Relaxed structures from a DFT study of MoO adsorbed on Mo/Si-terminated tetragonal MoSi2(110)

They can include metastable forms and reference structures, such as a clean host or a free molecule. Learned potentials proposed many of the starting structures, and made any amorphous part.

A slab (Mo29OSi56), relaxed in rev-vdW-DF2 with the first 42 atoms held:
86
Lattice="12.0174 0 0 -6.0044 10.4182 0 0 0 22.5" pbc="T T F"
Si 10.746 0.245 6
Mo 8.155 0.744 6
Si 5.564 1.243 6
Si 3.021 1.733 6
Mo 0.43 2.232 6
Si 9.857 2.732 6
Si 7.314 3.222 6
Mo 4.723 3.721 6
Si 2.132 4.22 6
Si -0.411 4.71 6
Mo -3.002 5.209 6
Si 6.424 5.708 6
Si 3.881 6.198 6
Mo 1.29 6.697 6
Si -1.301 7.197 6
Si -3.844 7.686 6
Mo 5.583 8.186 6
Si 2.992 8.685 6
Si 0.449 9.175 6
Mo -2.142 9.674 6
Si -4.733 10.173 6
Mo 0 0 8.274
Si 9.426 0.499 8.274
Si 6.884 0.989 8.274
Mo 4.293 1.488 8.274
Si 1.702 1.988 8.274
Si -0.841 2.477 8.274
Mo 8.585 2.977 8.274
Si 5.994 3.476 8.274
Si 3.451 3.966 8.274
Mo 0.86 4.465 8.274
Si -1.731 4.964 8.274
Si 7.744 5.454 8.274
Mo 5.153 5.953 8.274
Si 2.562 6.452 8.274
Si 0.019 6.942 8.274
Mo -2.572 7.441 8.274
Si 6.854 7.941 8.274
Si 4.312 8.431 8.274
Mo 1.721 8.93 8.274
Si -0.871 9.429 8.274
Si -3.413 9.919 8.274
Si 10.741 0.257 10.548
Mo 8.152 0.73 10.497
Mo 0.433 2.251 10.502
Mo 4.723 3.731 10.529
Mo 9.017 5.201 10.532
Mo 1.29 6.7 10.517
Mo 5.581 8.171 10.548
Mo -2.143 9.68 10.518
Si 5.563 1.231 10.557
Si 3.02 1.741 10.561
Si 9.866 2.724 10.557
Si 7.312 3.201 10.555
Si 2.136 4.222 10.565
Si -0.415 4.718 10.576
Si 6.429 5.708 10.608
Si 3.886 6.197 10.584
Si -1.307 7.197 10.574
Si -3.849 7.684 10.585
Si 2.993 8.679 10.562
Si 0.441 9.17 10.566
Si -4.73 10.193 10.562
Mo -0.02 0.07 12.695
Mo 4.297 1.488 12.705
Mo 8.596 2.905 12.698
Mo 0.875 4.492 12.713
Mo 1.721 8.909 12.71
Si 9.405 0.474 12.802
Si 6.906 0.952 12.807
Si 1.68 2.016 12.809
Si -0.809 2.527 12.817
Si 5.98 3.391 12.804
Si 3.486 3.975 12.843
Si 7.814 5.258 12.817
Si 2.57 6.43 12.809
Si 0.022 6.949 12.826
Mo -2.617 7.442 12.751
Si 6.875 8.19 12.838
Si 4.293 8.503 12.821
Si -0.904 9.406 12.839
Si -1.722 4.965 12.901
Mo 5.197 5.923 12.87
Si -3.366 9.96 12.869
Mo 7.342 6.702 14.596
O 5.627 6.162 14.874

A slab (Mo29OSi56), relaxed in rev-vdW-DF2 with the first 42 atoms held:
86
Lattice="12.0174 0 0 -6.0044 10.4182 0 0 0 22.5" pbc="T T F"
Si 10.746 0.245 6
Mo 8.155 0.744 6
Si 5.564 1.243 6
Si 3.021 1.733 6
Mo 0.43 2.232 6
Si 9.857 2.732 6
Si 7.314 3.222 6
Mo 4.723 3.721 6
Si 2.132 4.22 6
Si -0.411 4.71 6
Mo -3.002 5.209 6
Si 6.424 5.708 6
Si 3.881 6.198 6
Mo 1.29 6.697 6
Si -1.301 7.197 6
Si -3.844 7.686 6
Mo 5.583 8.186 6
Si 2.992 8.685 6
Si 0.449 9.175 6
Mo -2.142 9.674 6
Si -4.733 10.173 6
Mo 0 0 8.274
Si 9.426 0.499 8.274
Si 6.884 0.989 8.274
Mo 4.293 1.488 8.274
Si 1.702 1.988 8.274
Si -0.841 2.477 8.274
Mo 8.585 2.977 8.274
Si 5.994 3.476 8.274
Si 3.451 3.966 8.274
Mo 0.86 4.465 8.274
Si -1.731 4.964 8.274
Si 7.744 5.454 8.274
Mo 5.153 5.953 8.274
Si 2.562 6.452 8.274
Si 0.019 6.942 8.274
Mo -2.572 7.441 8.274
Si 6.854 7.941 8.274
Si 4.312 8.431 8.274
Mo 1.721 8.93 8.274
Si -0.871 9.429 8.274
Si -3.413 9.919 8.274
Mo 8.155 0.73 10.501
Mo 0.426 2.247 10.506
Mo 4.71 3.716 10.519
Mo -2.991 5.217 10.55
Mo 1.293 6.699 10.504
Si -1.297 7.202 10.544
Mo -2.136 9.68 10.514
Si 10.744 0.25 10.56
Si 5.564 1.236 10.564
Si 3.012 1.744 10.558
Si 9.866 2.732 10.565
Si 7.307 3.189 10.553
Si 2.123 4.222 10.568
Si -0.418 4.725 10.574
Si 6.407 5.724 10.553
Si 3.878 6.194 10.582
Si -3.854 7.697 10.611
Mo 5.586 8.183 10.551
Si 3.005 8.678 10.568
Si 0.447 9.177 10.564
Si -4.734 10.189 10.561
Mo -0.004 0.056 12.708
Mo 4.271 1.48 12.703
Mo 8.59 2.881 12.704
Mo 0.832 4.503 12.722
Si 7.59 5.127 12.66
Mo 1.724 8.908 12.7
Si 9.411 0.441 12.804
Si 6.903 0.941 12.813
Si 1.674 2.021 12.812
Si -0.83 2.495 12.833
Si 3.454 3.992 12.833
Mo 5.201 5.923 12.768
Si 2.557 6.457 12.818
Si 0.036 6.969 12.763
Mo -2.579 7.488 12.772
Si -0.889 9.436 12.844
Si -3.392 9.945 12.801
Si 5.904 3.383 12.866
Si 4.327 8.421 12.888
Si -1.739 4.89 13.045
Si 6.832 8.13 12.981
O -2.354 5.998 14.285
Mo 7.674 6.514 14.492

A slab (Mo29OSi56), relaxed in rev-vdW-DF2 with the first 42 atoms held:
86
Lattice="12.0174 0 0 -6.0044 10.4182 0 0 0 22.5" pbc="T T F"
Si 10.746 0.245 6
Mo 8.155 0.744 6
Si 5.564 1.243 6
Si 3.021 1.733 6
Mo 0.43 2.232 6
Si 9.857 2.732 6
Si 7.314 3.222 6
Mo 4.723 3.721 6
Si 2.132 4.22 6
Si -0.411 4.71 6
Mo -3.002 5.209 6
Si 6.424 5.708 6
Si 3.881 6.198 6
Mo 1.29 6.697 6
Si -1.301 7.197 6
Si -3.844 7.686 6
Mo 5.583 8.186 6
Si 2.992 8.685 6
Si 0.449 9.175 6
Mo -2.142 9.674 6
Si -4.733 10.173 6
Mo 0 0 8.274
Si 9.426 0.499 8.274
Si 6.884 0.989 8.274
Mo 4.293 1.488 8.274
Si 1.702 1.988 8.274
Si -0.841 2.477 8.274
Mo 8.585 2.977 8.274
Si 5.994 3.476 8.274
Si 3.451 3.966 8.274
Mo 0.86 4.465 8.274
Si -1.731 4.964 8.274
Si 7.744 5.454 8.274
Mo 5.153 5.953 8.274
Si 2.562 6.452 8.274
Si 0.019 6.942 8.274
Mo -2.572 7.441 8.274
Si 6.854 7.941 8.274
Si 4.312 8.431 8.274
Mo 1.721 8.93 8.274
Si -0.871 9.429 8.274
Si -3.413 9.919 8.274
Si 10.736 0.237 10.529
Mo 8.151 0.737 10.512
Si 3.045 1.712 10.527
Mo 0.425 2.233 10.537
Mo 4.738 3.725 10.51
Mo -2.991 5.201 10.515
Mo 1.292 6.712 10.508
Mo 5.573 8.157 10.497
Mo -2.15 9.68 10.549
Si 5.57 1.249 10.581
Si 9.877 2.72 10.586
Si 7.33 3.216 10.563
Si 2.138 4.254 10.561
Si -0.41 4.712 10.583
Si 6.442 5.697 10.554
Si 3.882 6.2 10.561
Si -1.306 7.196 10.562
Si -3.845 7.687 10.567
Si 2.997 8.683 10.576
Si 0.439 9.18 10.571
Si -4.73 10.162 10.634
Si 1.908 2.313 12.616
Mo 4.28 1.541 12.746
Mo 8.61 2.942 12.718
Mo 0.856 4.524 12.746
Mo 5.187 5.944 12.694
Mo -2.573 7.43 12.722
Mo 1.711 8.937 12.717
Si 9.422 0.483 12.797
Si 6.909 0.98 12.816
Si 6.024 3.453 12.806
Si -1.743 4.931 12.836
Si 7.79 5.427 12.814
Si 2.546 6.473 12.81
Si 0.023 6.978 12.785
Si 6.851 7.911 12.799
Si 4.323 8.377 12.838
Mo 5.969 10.311 12.764
Si 3.566 4.052 12.868
Si -0.924 9.452 12.86
Si -0.731 2.405 13.029
Si -3.41 9.864 13.115
Mo 1.183 1.054 14.612
O 0.93 0.691 16.273

A slab (Mo29OSi56), relaxed in rev-vdW-DF2 with the first 42 atoms held:
86
Lattice="12.0174 0 0 -6.0044 10.4182 0 0 0 22.5" pbc="T T F"
Si 10.746 0.245 6
Mo 8.155 0.744 6
Si 5.564 1.243 6
Si 3.021 1.733 6
Mo 0.43 2.232 6
Si 9.857 2.732 6
Si 7.314 3.222 6
Mo 4.723 3.721 6
Si 2.132 4.22 6
Si -0.411 4.71 6
Mo -3.002 5.209 6
Si 6.424 5.708 6
Si 3.881 6.198 6
Mo 1.29 6.697 6
Si -1.301 7.197 6
Si -3.844 7.686 6
Mo 5.583 8.186 6
Si 2.992 8.685 6
Si 0.449 9.175 6
Mo -2.142 9.674 6
Si -4.733 10.173 6
Mo 0 0 8.274
Si 9.426 0.499 8.274
Si 6.884 0.989 8.274
Mo 4.293 1.488 8.274
Si 1.702 1.988 8.274
Si -0.841 2.477 8.274
Mo 8.585 2.977 8.274
Si 5.994 3.476 8.274
Si 3.451 3.966 8.274
Mo 0.86 4.465 8.274
Si -1.731 4.964 8.274
Si 7.744 5.454 8.274
Mo 5.153 5.953 8.274
Si 2.562 6.452 8.274
Si 0.019 6.942 8.274
Mo -2.572 7.441 8.274
Si 6.854 7.941 8.274
Si 4.312 8.431 8.274
Mo 1.721 8.93 8.274
Si -0.871 9.429 8.274
Si -3.413 9.919 8.274
Mo 8.15 0.749 10.51
Mo 0.431 2.236 10.511
Mo 4.726 3.741 10.527
Mo -2.997 5.207 10.511
Mo 1.287 6.693 10.513
Si -3.83 7.684 10.546
Si 2.979 8.688 10.546
Mo -2.139 9.675 10.51
Si 10.743 0.244 10.582
Si 5.564 1.248 10.565
Si 3.016 1.735 10.565
Si 9.861 2.727 10.568
Si 7.307 3.225 10.569
Si 2.137 4.216 10.573
Si -0.412 4.703 10.57
Si 6.428 5.71 10.587
Si 3.88 6.202 10.593
Si -1.284 7.192 10.555
Mo 5.58 8.169 10.559
Si 0.434 9.181 10.556
Si -4.731 10.171 10.581
Mo 4.291 1.511 12.704
Mo 8.583 2.98 12.708
Mo 0.859 4.444 12.716
Mo -2.545 7.435 12.69
Mo 1.697 8.94 12.691
Si 6.89 0.991 12.825
Si 1.671 1.981 12.824
Si -0.815 2.448 12.828
Si 5.956 3.496 12.838
Si 3.501 3.97 12.84
Si -1.736 4.958 12.829
Si 7.822 5.431 12.809
Si 2.476 6.452 12.815
Si 0.042 6.939 12.845
Si 7.02 7.995 12.827
Si 4.182 8.546 12.821
Si -0.898 9.447 12.838
Mo 6.011 10.39 12.766
Si 9.382 0.538 12.852
Mo 5.162 5.995 12.872
Si -3.357 9.94 12.857
Mo 5.584 8.204 14.698
O 5.226 6.434 14.874

A slab (Mo29OSi56, net moment 0.6 μB), relaxed in rev-vdW-DF2 with the first 42 atoms held:
86
Lattice="12.0174 0 0 -6.0044 10.4182 0 0 0 22.5" pbc="T T F"
Si 10.746 0.245 6
Mo 8.155 0.744 6
Si 5.564 1.243 6
Si 3.021 1.733 6
Mo 0.43 2.232 6
Si 9.857 2.732 6
Si 7.314 3.222 6
Mo 4.723 3.721 6
Si 2.132 4.22 6
Si -0.411 4.71 6
Mo -3.002 5.209 6
Si 6.424 5.708 6
Si 3.881 6.198 6
Mo 1.29 6.697 6
Si -1.301 7.197 6
Si -3.844 7.686 6
Mo 5.583 8.186 6
Si 2.992 8.685 6
Si 0.449 9.175 6
Mo -2.142 9.674 6
Si -4.733 10.173 6
Mo 0 0 8.274
Si 9.426 0.499 8.274
Si 6.884 0.989 8.274
Mo 4.293 1.488 8.274
Si 1.702 1.988 8.274
Si -0.841 2.477 8.274
Mo 8.585 2.977 8.274
Si 5.994 3.476 8.274
Si 3.451 3.966 8.274
Mo 0.86 4.465 8.274
Si -1.731 4.964 8.274
Si 7.744 5.454 8.274
Mo 5.153 5.953 8.274
Si 2.562 6.452 8.274
Si 0.019 6.942 8.274
Mo -2.572 7.441 8.274
Si 6.854 7.941 8.274
Si 4.312 8.431 8.274
Mo 1.721 8.93 8.274
Si -0.871 9.429 8.274
Si -3.413 9.919 8.274
Mo 8.161 0.758 10.511
Mo 0.432 2.221 10.506
Mo 4.72 3.728 10.508
Mo 9.011 5.211 10.525
Mo 1.306 6.694 10.542
Si -1.34 7.229 10.506
Mo 5.584 8.189 10.523
Si 3.007 8.689 10.534
Mo -2.14 9.677 10.538
Si 10.738 0.249 10.578
Si 5.57 1.245 10.568
Si 3.021 1.739 10.558
Si 9.857 2.728 10.561
Si 7.305 3.232 10.56
Si 2.13 4.216 10.588
Si -0.412 4.67 10.582
Si 6.42 5.711 10.565
Si 3.881 6.196 10.559
Si -3.854 7.69 10.587
Si 0.432 9.191 10.591
Si -4.732 10.171 10.568
Si -0.205 6.686 12.546
Mo -0.002 0.007 12.716
Mo 4.296 1.512 12.709
Mo 8.571 2.982 12.701
Mo 5.139 5.976 12.714
Mo -2.561 7.441 12.748
Mo 1.694 8.961 12.749
Si 6.901 1.028 12.825
Si 1.7 1.959 12.796
Si -0.813 2.484 12.796
Si 5.965 3.497 12.82
Si 3.485 3.968 12.804
Mo 0.887 4.416 12.782
Si 7.744 5.476 12.832
Si 6.822 7.952 12.837
Si 4.317 8.472 12.831
Si -3.398 9.934 12.841
Si 9.375 0.526 12.87
Si -1.833 4.91 12.926
Si 2.649 6.513 12.996
Si -0.927 9.51 13.04
O 1.738 6.066 14.391
Mo 0.571 7.761 14.457
